Relaxed structures from a DFT study of P on Si's site next to interstitial H in SiO2 (P3221)

They can include metastable forms, forms that only their symmetry keeps from distorting, and reference structures, such as a clean host or a free molecule. Many lattices were held, and may come from another functional. Learned potentials proposed many of the starting structures, and made any amorphous part.

A supercell with the defect (1 H, 48 O, 1 P and 23 Si atoms), relaxed in r2SCAN:
73
Lattice="0 -8.5203 -5.416 0 8.5203 -5.416 9.8384 0 -5.416" pbc="T T T"
O 8.124 0.668 -13.83
O 6.242 -1.105 -13.303
O 8.647 3.161 -13.209
Si 7.241 -0.015 -12.656
Si 9.647 4.281 -12.615
O 8.726 5.441 -11.987
O 8.902 -3.291 -11.865
O 6.35 1.107 -11.921
O 8.223 -0.735 -11.599
O 3.254 -0.568 -11.493
O 5.747 3.639 -11.501
Si 8.729 -2.064 -10.838
Si 3.766 -1.953 -10.827
Si 6.263 2.276 -10.81
Si 8.678 6.526 -10.795
O 7.628 -5.938 -10.187
O 5.226 -1.714 -10.184
H 1.692 0.663 -10.197
O 2.767 2.568 -10.19
O 7.704 2.527 -10.135
O 2.78 -2.469 -9.657
O 7.679 -2.492 -9.686
O 5.232 1.815 -9.653
O 0.231 1.998 -9.623
O 7.66 6.039 -9.645
Si 8.596 -6.425 -9.002
Si 1.33 -2.31 -8.966
Si 6.229 -2.25 -9.029
Si 3.775 2.025 -9.013
Si 8.729 1.966 -9.015
Si 6.191 6.28 -9.035
O 5.685 -3.638 -8.412
O 3.29 0.628 -8.372
O 8.195 0.569 -8.406
O 5.668 4.897 -8.395
O 0.925 -3.701 -8.251
O 3.874 -5.454 -7.867
O 1.374 -1.131 -7.861
O 3.785 3.153 -7.86
O 6.323 -1.163 -7.833
O 8.864 3.042 -7.827
Si 4.781 -4.279 -7.235
Si 2.323 0.006 -7.23
Si 7.265 -0.007 -7.216
Si 4.73 4.296 -7.228
Si 0.014 -4.423 -7.108
O 1.423 -7.254 -6.796
O 3.826 -3.15 -6.585
O 1.399 1.179 -6.626
O 6.338 1.171 -6.62
O 3.815 5.452 -6.581
O 3.229 -0.634 -6.058
O 5.662 3.663 -6.075
O 0.917 -5.139 -5.977
O 8.199 -0.587 -6.021
O 0.749 3.655 -6.042
Si 6.206 2.282 -5.455
Si 3.749 -2.024 -5.427
Si 1.307 2.268 -5.438
P 1.394 -6.59 -5.304
O 5.211 -1.761 -4.805
O 2.757 2.526 -4.782
O 0.315 -1.729 -4.746
O 0.294 6.666 -4.706
O 0.317 1.702 -4.298
O 5.212 1.733 -4.312
O 2.761 -2.528 -4.248
Si 1.305 -2.281 -3.599
Si 3.77 1.984 -3.645
O 3.275 0.564 -3.056
O 0.744 -3.651 -2.962
O 1.389 -1.17 -2.425
Si 2.34 -0.001 -1.871

A supercell with the defect (1 H, 48 O, 1 P and 23 Si atoms), relaxed in HSE06:
73
Lattice="0 -8.5203 -5.416 0 8.5203 -5.416 9.8384 0 -5.416" pbc="T T T"
O 8.134 0.675 -13.819
O 6.255 -1.095 -13.314
O 8.672 3.163 -13.225
Si 7.252 -0.017 -12.655
Si 9.66 4.279 -12.616
O 8.737 5.428 -11.979
O 8.908 -3.304 -11.85
O 6.366 1.095 -11.907
O 8.229 -0.752 -11.611
O 3.249 -0.578 -11.496
O 5.765 3.627 -11.518
Si 8.722 -2.073 -10.837
Si 3.758 -1.957 -10.826
Si 6.264 2.271 -10.811
Si 8.674 6.516 -10.796
O 7.602 -5.937 -10.166
O 5.208 -1.709 -10.172
H 1.713 0.674 -10.191
O 2.753 2.585 -10.179
O 7.69 2.529 -10.118
O 2.764 -2.473 -9.669
O 7.66 -2.49 -9.698
O 5.215 1.821 -9.671
O 0.206 1.974 -9.668
O 7.647 6.032 -9.658
Si 8.594 -6.426 -9.008
Si 1.325 -2.304 -8.966
Si 6.22 -2.241 -9.03
Si 3.769 2.039 -9.017
Si 8.726 1.971 -9.012
Si 6.19 6.285 -9.035
O 5.683 -3.624 -8.406
O 3.292 0.646 -8.369
O 8.198 0.581 -8.392
O 5.674 4.911 -8.382
O 0.928 -3.684 -8.237
O 3.889 -5.451 -7.872
O 1.386 -1.118 -7.875
O 3.793 3.166 -7.869
O 6.328 -1.153 -7.842
O 8.879 3.052 -7.836
Si 4.791 -4.281 -7.234
Si 2.335 0.008 -7.234
Si 7.27 -0.009 -7.214
Si 4.737 4.298 -7.226
Si 0.022 -4.421 -7.106
O 1.425 -7.261 -6.787
O 3.838 -3.165 -6.57
O 1.415 1.17 -6.614
O 6.346 1.163 -6.609
O 3.823 5.447 -6.572
O 3.244 -0.647 -6.079
O 5.663 3.651 -6.083
O 0.926 -5.145 -5.987
O 8.199 -0.604 -6.029
O 0.755 3.643 -6.049
Si 6.196 2.275 -5.453
Si 3.748 -2.029 -5.429
Si 1.302 2.26 -5.434
P 1.397 -6.589 -5.308
O 5.199 -1.763 -4.793
O 2.738 2.528 -4.76
O 0.296 -1.732 -4.732
O 0.278 6.665 -4.693
O 2.746 -2.519 -4.262
O 0.298 1.696 -4.312
O 5.189 1.727 -4.328
Si 1.301 -2.274 -3.599
Si 3.764 1.987 -3.641
O 0.756 -3.64 -2.95
O 3.277 0.572 -3.043
O 1.393 -1.162 -2.432
Si 2.342 -0.001 -1.868

A supercell with the defect (1 H, 48 O, 1 P and 23 Si atoms), relaxed in PBEsol:
73
Lattice="0 -8.5203 -5.416 0 8.5203 -5.416 9.8384 0 -5.416" pbc="T T T"
O 8.107 0.646 -13.851
O 6.218 -1.125 -13.28
O 8.632 3.144 -13.192
Si 7.223 -0.017 -12.655
Si 9.636 4.28 -12.612
O 8.702 5.45 -12.001
O 8.882 -3.277 -11.888
O 6.32 1.121 -11.94
O 8.215 -0.71 -11.579
O 3.254 -0.548 -11.485
O 5.746 3.666 -11.484
Si 8.73 -2.056 -10.838
Si 3.77 -1.945 -10.828
Si 6.264 2.285 -10.812
Si 8.679 6.532 -10.794
O 7.662 -5.926 -10.211
O 5.246 -1.7 -10.202
H 1.737 0.649 -10.218
O 7.724 2.531 -10.158
O 2.78 2.599 -10.193
O 7.697 -2.5 -9.665
O 2.801 -2.474 -9.64
O 5.249 1.811 -9.635
O 0.259 1.961 -9.588
O 7.679 6.031 -9.622
Si 8.601 -6.437 -9.001
Si 1.333 -2.319 -8.965
Si 6.23 -2.253 -9.028
Si 3.776 2.022 -9.01
Si 8.733 1.956 -9.019
Si 6.191 6.271 -9.035
O 5.676 -3.655 -8.431
O 8.191 0.546 -8.424
O 3.283 0.605 -8.396
O 5.657 4.872 -8.421
O 0.929 -3.725 -8.262
O 3.859 -5.469 -7.847
O 6.301 -1.173 -7.814
O 1.353 -1.143 -7.843
O 8.841 3.031 -7.817
O 3.771 3.131 -7.828
Si 4.771 -4.277 -7.234
Si 2.313 0.006 -7.232
Si 7.257 -0.007 -7.216
Si 4.725 4.295 -7.225
Si 0.002 -4.426 -7.107
O 1.425 -7.223 -6.822
O 3.804 -3.137 -6.6
O 1.384 1.195 -6.646
O 6.324 1.188 -6.639
O 3.798 5.463 -6.597
O 5.671 3.693 -6.057
O 3.227 -0.61 -6.043
O 8.195 -0.568 -6.005
O 0.744 3.677 -6.021
O 0.892 -5.129 -5.945
Si 6.218 2.294 -5.456
Si 3.751 -2.014 -5.426
Si 1.312 2.275 -5.437
P 1.405 -6.587 -5.305
O 0.335 -1.72 -4.765
O 5.231 -1.75 -4.825
O 2.779 2.539 -4.798
O 0.313 6.671 -4.724
O 0.339 1.688 -4.283
O 5.239 1.733 -4.294
O 2.78 -2.532 -4.227
Si 1.306 -2.283 -3.597
Si 3.778 1.98 -3.646
O 3.278 0.542 -3.08
O 0.739 -3.666 -2.972
O 1.367 -1.174 -2.408
Si 2.335 0.005 -1.876

A supercell with the defect (1 H, 48 O, 1 P and 23 Si atoms), relaxed in RPBE:
73
Lattice="0 -8.5203 -5.416 0 8.5203 -5.416 9.8384 0 -5.416" pbc="T T T"
O 8.117 0.631 -13.855
O 6.219 -1.142 -13.265
O 8.603 3.146 -13.176
Si 7.22 -0.014 -12.652
Si 9.627 4.282 -12.611
Si 9.82 -4.419 -12.534
O 6.296 1.133 -11.964
O 8.696 5.47 -12.012
O 8.856 -3.255 -11.917
O 8.215 -0.678 -11.55
O 3.256 -0.535 -11.481
O 5.74 3.685 -11.469
Si 8.733 -2.047 -10.839
Si 3.777 -1.941 -10.833
Si 6.263 2.289 -10.818
Si 8.69 6.546 -10.793
O 7.674 -5.925 -10.221
O 5.264 -1.693 -10.215
H 1.718 0.665 -10.225
O 7.737 2.533 -10.18
O 2.796 2.6 -10.208
O 7.714 -2.51 -9.651
O 2.818 -2.484 -9.633
O 5.264 1.797 -9.626
O 0.273 1.982 -9.557
O 7.708 6.022 -9.606
Si 8.6 -6.436 -8.994
Si 1.34 -2.322 -8.969
Si 6.234 -2.26 -9.029
Si 8.73 1.95 -9.024
Si 3.782 2.012 -9.01
Si 6.209 6.258 -9.031
O 5.675 -3.672 -8.444
O 8.185 0.53 -8.437
O 3.29 0.587 -8.399
O 5.674 4.847 -8.426
O 0.917 -3.741 -8.289
O 3.845 -5.477 -7.834
O 1.349 -1.158 -7.826
O 6.287 -1.183 -7.801
O 8.812 3.027 -7.812
O 3.762 3.123 -7.821
Si 4.762 -4.275 -7.234
Si 2.311 0.004 -7.225
Si 7.247 -0.006 -7.216
Si 4.724 4.291 -7.226
O 1.398 -7.224 -6.829
O 1.37 1.199 -6.654
O 6.303 1.195 -6.651
O 3.791 -3.125 -6.612
O 3.79 5.47 -6.614
O 3.232 -0.593 -6.022
O 8.193 -0.545 -5.992
O 0.739 3.69 -6.009
O 5.667 3.705 -6.039
O 0.885 -5.103 -5.944
Si 6.218 2.296 -5.453
Si 3.76 -2.01 -5.42
Si 1.314 2.28 -5.436
P 1.401 -6.578 -5.304
O 5.254 -1.753 -4.83
O 0.355 -1.726 -4.782
O 2.792 2.549 -4.809
O 0.336 6.698 -4.74
O 0.35 1.68 -4.27
O 5.252 1.719 -4.278
O 2.8 -2.543 -4.212
Si 1.312 -2.296 -3.597
Si 3.779 1.974 -3.645
O 3.268 0.529 -3.09
O 0.741 -3.688 -2.983
O 1.35 -1.187 -2.398
Si 2.322 0.002 -1.877
